Relaxed point defects in Ag2CdSiTe3Se (Cm)

Each is one defect in a periodic cell, named by the atoms that it adds and removes. Nearby atoms may have rearranged, and its site needn't be the most stable one. Unless it was free, the lattice is the bulk crystal's, which may come from another functional.

One interstitial H atom (Ag12Cd6HSe6Si6Te18, charge +1), loosely relaxed in r2SCAN+rVV10:
49
Lattice="-4.2432 -8.7676 6.1957 4.2432 -8.7676 -6.1957 8.7299 -4.3838 6.2321" pbc="T T T"
Se 4.124 -8.935 -4.398
Te 6.387 -11.184 -1.679
Te 2.057 -10.854 -1.667
Te 2.039 -6.82 -1.622
Ag 4.193 -11.08 0.016
Ag 4.18 -6.465 0.046
Ag 4.332 -15.206 0.113
Ag 8.469 -10.856 0.074
H -0.292 -16.404 1.067
Te 8.936 -13.203 1.441
Te 4.647 -8.784 1.445
Te 0.369 -4.363 1.385
Te 0.253 -13.219 1.533
Se 4.195 -13.133 1.633
Se -0.123 -8.848 1.57
Se 8.51 -8.779 1.638
Se 4.232 -4.39 1.617
Si -1.98 -8.82 2.922
Si 6.685 -17.568 2.979
Si 2.347 -13.177 2.992
Cd 6.553 -13.163 3.029
Cd 2.233 -8.778 2.961
Si 6.652 -8.8 2.998
Si 2.368 -4.395 2.959
Cd 2.515 -17.527 3.128
Si 10.826 -13.204 3.113
Cd 10.793 -8.8 3.088
Te 6.402 -19.567 4.509
Te 6.485 -15.581 4.515
Te 2.157 -11.172 4.497
Te -2.168 -10.764 4.518
Te 6.484 -10.78 4.55
Te -1.926 -6.81 4.451
Te 6.453 -6.803 4.523
Te 2.183 -6.383 4.49
Te 2.148 -15.148 4.559
Ag 8.764 -19.369 5.738
Ag 4.293 -15.5 6.21
Ag -0.038 -11.147 6.171
Ag 4.257 -10.844 6.198
Ag 4.259 -6.78 6.224
Ag 8.582 -6.448 6.173
Ag 8.579 -15.346 6.254
Ag 8.551 -11.108 6.304
Te 4.739 -13.167 7.615
Te 0.473 -8.819 7.582
Se 4.314 -8.819 7.843
Cd 6.703 -8.811 9.15
Cd 2.363 -13.2 9.174

One interstitial H atom (Ag12Cd6HSe6Si6Te18, charge -1), loosely relaxed in r2SCAN+rVV10:
49
Lattice="-4.2432 -8.7676 6.1957 4.2432 -8.7676 -6.1957 8.7299 -4.3838 6.2321" pbc="T T T"
Se 4.275 -8.772 -4.694
Si 3.137 -8.767 -2.69
H 4.293 -8.752 -1.789
Te 6.35 -11.144 -1.701
Te 2.01 -6.728 -1.678
Te 2.012 -10.793 -1.65
Ag 4.193 -15.19 -0.02
Ag 4.108 -11.214 0.038
Ag 8.366 -11.033 0.149
Ag 4.082 -6.373 0.058
Te 4.747 -17.537 1.374
Te 0.348 -13.167 1.399
Te 4.648 -8.787 1.372
Te 0.344 -4.374 1.389
Te 9.228 -13.154 1.577
Se -0.146 -8.757 1.6
Se 8.502 -8.794 1.6
Se 4.253 -13.211 1.69
Se 4.226 -4.331 1.665
Cd 2.36 -17.545 2.879
Cd 6.796 -13.157 2.853
Si -2.014 -8.764 2.943
Cd 2.277 -8.772 2.941
Si 6.706 -17.548 3.001
Si 2.357 -13.188 2.981
Si 6.646 -8.761 2.967
Si 2.339 -4.368 2.982
Te 6.444 -15.52 4.482
Te 2.097 -15.174 4.512
Te 2.151 -11.167 4.486
Te -2.186 -10.771 4.465
Te 6.423 -10.785 4.464
Te -2.171 -6.761 4.472
Te 6.368 -6.797 4.543
Te 2.161 -6.387 4.486
Te 6.365 -19.497 4.586
Ag 8.564 -19.838 6.149
Ag 8.544 -6.469 6.141
Ag 4.237 -15.488 6.193
Ag -0.069 -11.096 6.172
Ag 8.48 -11.075 6.228
Ag 4.256 -10.81 6.219
Ag 8.482 -15.226 6.261
Ag 4.18 -6.526 6.345
Te 4.681 -13.155 7.645
Se 4.311 -8.74 7.82
Cd 6.659 -17.558 9.147
Cd 6.696 -8.729 9.177
Cd 2.337 -13.132 9.293

One interstitial H atom (Ag12Cd6HSe6Si6Te18, atomic moments summing to 0.7 μB), loosely relaxed in r2SCAN+rVV10:
49
Lattice="-4.2432 -8.7676 6.1957 4.2432 -8.7676 -6.1957 8.7299 -4.3838 6.2321" pbc="T T T"
Se 4.279 -8.763 -4.678
Si 3.272 -8.804 -2.611
Te 1.999 -6.792 -1.791
Te 6.344 -11.11 -1.729
Te 2.019 -10.785 -1.687
H 4.43 -8.751 -1.682
Ag 4.152 -15.204 -0.013
Ag 4.095 -11.233 0.016
Ag 4.071 -6.357 0.017
Ag 8.341 -11.107 0.117
Te 0.353 -13.141 1.404
Te 4.614 -8.799 1.374
Te 0.361 -4.394 1.363
Te 9.107 -13.179 1.604
Se -0.13 -8.755 1.614
Se 8.477 -8.84 1.578
Se 4.221 -13.212 1.673
Se 4.228 -4.335 1.652
Cd 2.405 -17.505 2.851
Cd 6.673 -13.144 2.896
Si 6.687 -17.532 3.013
Si 2.349 -13.165 2.996
Cd 2.271 -8.775 2.98
Si 6.621 -8.775 2.951
Cd -1.978 -4.369 2.964
Si 2.343 -4.351 2.964
Te 6.436 -15.52 4.509
Te 2.11 -15.162 4.515
Te 2.172 -11.162 4.525
Te -2.215 -10.769 4.459
Te 6.43 -10.771 4.492
Te -2.2 -6.769 4.473
Te 6.403 -6.793 4.52
Te 2.12 -6.35 4.489
Te 6.365 -19.506 4.582
Ag -0.088 -11.117 6.142
Ag 8.547 -19.811 6.181
Ag 4.235 -15.51 6.228
Ag 8.527 -11.103 6.208
Ag 8.536 -6.466 6.18
Ag 8.499 -15.205 6.255
Ag 4.279 -10.738 6.27
Ag 4.176 -6.574 6.274
Te 0.526 -8.783 7.54
Te 4.689 -13.136 7.616
Se 4.332 -8.683 7.869
Cd 6.654 -17.536 9.127
Si 6.717 -13.148 9.168
Cd 2.351 -13.127 9.263

Sb in place of one Te atom (Ag12Cd6SbSe6Si6Te17, charge +1), relaxed in r2SCAN+rVV10:
48
Lattice="-4.2432 -8.7676 6.1957 4.2432 -8.7676 -6.1957 8.7299 -4.3838 6.2321" pbc="T T T"
Se 4.09 -8.929 -4.624
Si 2.252 -8.781 -3.275
Te 6.841 -10.723 -2.238
Te 2.314 -10.849 -1.792
Te 2.061 -6.807 -1.742
Ag 4.029 -14.698 -0.265
Ag 8.529 -10.96 -0.055
Ag 0.149 -10.856 -0.115
Ag 4.185 -6.6 -0.116
Ag 4.089 -11.158 0.239
Ag 0.138 -15.481 0.287
Te 0.396 -4.424 1.375
Te 8.91 -13.229 1.487
Te 0.378 -13.074 1.524
Te 4.641 -8.797 1.454
Se 8.482 -8.9 1.637
Se -0.05 -8.823 1.594
Se 4.313 -4.574 1.557
Se 4.262 -13.214 1.798
Sb 4.243 -18.151 1.974
Cd 2.114 -16.405 2.343
Si -1.917 -8.846 2.932
Si 2.466 -4.285 2.861
Si 6.648 -8.826 3.019
Cd 2.256 -8.532 3.026
Si 2.357 -12.953 3.119
Si 6.559 -17.682 3.21
Cd 6.657 -13.191 3.181
Te -2.218 -6.809 4.406
Te -2.094 -10.798 4.518
Te 6.427 -6.824 4.538
Te 2.245 -10.915 4.576
Te 6.462 -10.773 4.619
Te 2.177 -6.131 4.588
Te 6.579 -15.615 4.657
Te 2.243 -14.903 4.68
Te 6.703 -19.646 4.784
Ag 8.615 -6.564 6.1
Ag 0.052 -11.22 6.18
Ag 8.627 -11.152 6.234
Ag 4.382 -15.599 6.28
Ag 4.252 -6.793 6.263
Ag 4.307 -10.899 6.375
Te 4.754 -13.249 7.679
Se 4.077 -8.81 7.901
Cd 6.617 -8.825 9.049
Cd 6.601 -17.54 9.189
Cd 2.373 -13.161 9.27

Sb in place of one Te atom (Ag24Cd12SbSe12Si12Te35, charge -1), relaxed in r2SCAN+rVV10:
96
Lattice="-13.0543 0 -6.2443 0.1623 -8.7676 12.4157 0.1623 8.7676 12.4157" pbc="T T T"
Cd -10.58 0.004 -3.365
Te -10.869 -2.372 -1.731
Te -10.864 2.38 -1.734
Ag -8.731 -2.053 -0.058
Ag -8.731 2.044 -0.053
Te -12.633 -0.005 1.38
Te -3.971 0.001 1.404
Se -8.75 -0.006 1.588
Se -0.068 -0.003 1.666
Si -10.613 -0.002 2.93
Cd -10.695 -4.403 2.962
Cd -6.365 0.002 2.963
Si -1.953 -0.001 2.957
Cd -10.696 4.389 2.955
Te -10.761 -6.771 4.5
Te -6.444 -2.383 4.491
Te -10.787 -1.993 4.477
Te -2.128 -1.986 4.515
Te -10.781 1.989 4.483
Te -2.125 1.985 4.519
Te -6.439 2.389 4.488
Te -10.766 6.766 4.487
Ag -8.659 -2.31 6.164
Ag 0.002 -2.342 6.206
Ag -4.33 -2.068 6.205
Ag -4.328 2.051 6.202
Ag -8.65 2.312 6.166
Ag 0.009 2.329 6.206
Ag -8.679 -6.422 6.299
Ag -8.687 6.414 6.275
Te -12.543 -4.385 7.611
Te -3.908 -4.406 7.614
Te -8.23 0.001 7.617
Te -12.543 4.382 7.607
Te -3.914 4.389 7.621
Se -0.027 -4.384 7.838
Se -8.677 -4.323 7.835
Se -4.345 -0.007 7.825
Se -8.675 4.325 7.836
Se -0.031 4.374 7.836
Si -10.535 -4.376 9.182
Cd -6.296 -4.423 9.209
Si -1.896 -4.387 9.173
Cd -10.621 0 9.196
Si -6.211 0.001 9.17
Cd -1.965 -0.003 9.201
Si -10.535 4.384 9.179
Cd -6.301 4.422 9.217
Si -1.898 4.386 9.175
Te -6.351 -6.8 10.712
Te -2.022 -6.364 10.736
Te -10.703 -2.381 10.731
Te -2.048 -2.391 10.726
Te -6.367 -1.996 10.708
Te -6.365 1.996 10.716
Te -10.701 2.387 10.721
Te -2.047 2.388 10.723
Te -2.025 6.365 10.741
Te -6.347 6.803 10.713
Ag 0.095 -6.734 12.443
Ag -4.246 -6.441 12.401
Ag -4.252 -2.324 12.421
Ag -8.562 -2.062 12.414
Ag 0.075 -2.063 12.431
Ag -8.568 2.056 12.413
Ag 0.074 2.055 12.432
Ag -4.246 2.317 12.423
Ag -4.248 6.439 12.41
Ag 0.097 6.729 12.443
Te -8.133 -4.404 13.81
Te -12.466 0.001 13.824
Te -8.137 4.399 13.809
Te -3.855 -0.003 13.867
Se -4.238 -4.393 14.021
Se -8.574 -0.003 14.035
Se -4.237 4.385 14.022
Se 0.053 -0.004 14.052
Si -6.108 -4.374 15.362
Cd -1.879 -4.386 15.416
Si -10.446 -0.001 15.373
Si -1.817 0.001 15.392
Si -6.11 4.38 15.359
Cd -1.876 4.384 15.415
Cd -6.232 0.001 15.49
Te -1.981 -1.99 16.939
Te -1.982 1.993 16.944
Te -6.347 2.432 16.941
Te -6.332 -2.425 16.952
Ag 0.14 -2.325 18.647
Ag -4.196 -2.028 18.627
Ag -4.214 2.01 18.605
Ag 0.146 2.323 18.64
Sb -8.018 -0.008 19.849
Se -4.133 -0.002 20.267
Si -6.1 -0.001 21.5
Cd -1.802 -0.002 21.635

Sb in place of one Te atom (Ag24Cd12SbSe12Si12Te35, atomic moments summing to 0.6 μB), relaxed in r2SCAN+rVV10:
96
Lattice="-13.0543 0 -6.2443 0.1623 -8.7676 12.4157 0.1623 8.7676 12.4157" pbc="T T T"
Cd -10.646 -0.007 -3.304
Te -10.879 -2.367 -1.694
Te -10.873 2.371 -1.71
Ag -8.737 -2.053 -0.025
Ag -8.737 2.045 -0.035
Te -12.627 -0.001 1.407
Te -3.988 0.002 1.417
Se -8.748 -0.001 1.606
Se -0.089 -0.001 1.68
Cd -10.692 -4.366 2.972
Si -10.607 0.004 2.955
Cd -6.372 -0.004 2.981
Si -1.971 0.005 2.977
Cd -10.693 4.369 2.975
Te -10.822 -6.772 4.484
Te -6.46 -2.388 4.513
Te -10.768 -1.985 4.507
Te -2.129 -1.984 4.528
Te -10.767 1.993 4.517
Te -2.129 1.995 4.534
Te -6.456 2.391 4.503
Te -10.819 6.795 4.484
Ag -8.684 -6.401 6.144
Ag -8.653 -2.355 6.221
Ag -0.015 -2.334 6.239
Ag -4.332 -2.051 6.206
Ag -4.337 2.049 6.208
Ag -0.004 2.327 6.232
Ag -8.641 2.37 6.222
Ag -8.695 6.401 6.152
Te -12.547 -4.392 7.6
Te -3.897 -4.387 7.616
Te -8.231 0.007 7.609
Te -12.547 4.386 7.611
Te -3.901 4.384 7.625
Se -8.663 -4.426 7.842
Se -4.342 -0.002 7.833
Se -0.019 4.383 7.849
Se -0.018 -4.392 7.852
Se -8.657 4.43 7.852
Si -10.547 -4.406 9.175
Cd -6.265 -4.396 9.219
Si -1.892 -4.382 9.184
Cd -10.621 0.005 9.191
Si -6.213 0.005 9.165
Cd -1.966 0.001 9.218
Si -10.545 4.415 9.181
Cd -6.261 4.402 9.236
Si -1.889 4.387 9.186
Te -6.372 -6.804 10.693
Te -2.055 -6.371 10.733
Te -10.695 -2.396 10.709
Te -2.046 -2.391 10.739
Te -6.372 -1.986 10.712
Te -6.37 1.992 10.722
Te -10.691 2.406 10.707
Te -2.042 2.397 10.735
Te -2.042 6.372 10.746
Te -6.367 6.797 10.717
Ag -4.269 -6.446 12.405
Ag -4.254 -2.332 12.419
Ag -8.571 -2.061 12.406
Ag 0.08 -2.056 12.435
Ag -8.573 2.058 12.409
Ag 0.075 2.055 12.439
Ag -4.246 2.329 12.42
Ag -4.257 6.441 12.417
Ag 0.043 -6.736 12.459
Ag 0.056 6.727 12.471
Te -8.147 -4.395 13.815
Te -12.469 -0.002 13.796
Te -3.831 -0.001 13.837
Te -8.145 4.391 13.817
Se -4.26 -4.395 14.028
Se -8.576 -0.002 14.024
Se -4.257 4.387 14.033
Se 0.057 -0.002 14.056
Si -10.454 0.009 15.344
Si -6.126 -4.393 15.367
Cd -1.885 -4.392 15.413
Cd -6.213 0.002 15.425
Si -1.813 0.003 15.392
Si -6.125 4.395 15.369
Cd -1.884 4.391 15.423
Te -6.294 -2.4 16.924
Te -1.973 -1.995 16.932
Te -1.973 1.997 16.941
Te -6.281 2.405 16.924
Ag 0.148 -2.338 18.633
Ag -4.176 -2.043 18.626
Ag -4.177 2.026 18.642
Ag 0.154 2.333 18.63
Sb -8.073 0.01 19.881
Se -4.14 -0.014 20.263
Si -6.082 -0.017 21.515
Cd -1.794 -0.004 21.636
